Relaxed crystal structures

Tb2MgNi2Cd2 (Cmmm), relaxed in r2SCAN:
{"group": "Cmmm", "cell": {"a": 3.817, "b": 20.826, "c": 3.62}, "sites": [["Tb", "4i", 0, 0.1726, 0], ["Mg", "2a", 0, 0, 0], ["Ni", "4j", 0, 0.285, 0.5], ["Cd", "4j", 0, 0.4217, 0.5]]}

Li2Mg2Cu (R-3m), relaxed in r2SCAN:
{"group": "R-3m", "cell": {"a": 4.559, "c": 14.41}, "sites": [["Li", "6c", 0, 0, 0.1846], ["Mg", "6c", 0, 0, 0.388], ["Cu", "3a", 0, 0, 0]]}

Nd3MgIn2 (P-3m1), relaxed in r2SCAN:
{"group": "P-3m1", "cell": {"a": 5.478, "c": 13.43}, "sites": [["Nd", "2c", 0, 0, 0.2477], ["Nd", "2d", "1/3", "2/3", 0.0796], ["Nd", "2d", "1/3", "2/3", 0.581], ["Mg", "2d", "1/3", "2/3", 0.3309], ["In", "1a", 0, 0, 0], ["In", "1b", 0, 0, 0.5], ["In", "2d", "1/3", "2/3", 0.8244]]}

Sr3Mg2In9 (Immm), relaxed in r2SCAN:
{"group": "Immm", "cell": {"a": 4.852, "b": 10.957, "c": 14.512}, "sites": [["Sr", "2a", 0, 0, 0], ["Sr", "4i", 0, 0, 0.2996], ["Mg", "4h", 0, 0.1879, 0.5], ["In", "2d", 0.5, 0, 0.5], ["In", "8l", 0, 0.2845, 0.1443], ["In", "8l", 0, 0.3667, 0.3448]]}

Mg2HfIn3 (P4/mmm), relaxed in r2SCAN:
{"group": "P4/mmm", "cell": {"a": 3.145, "c": 13.418}, "sites": [["Hf", "1a", 0, 0, 0], ["In", "2h", 0.5, 0.5, 0.164], ["Mg", "2g", 0, 0, 0.33], ["In", "1d", 0.5, 0.5, 0.5]]}
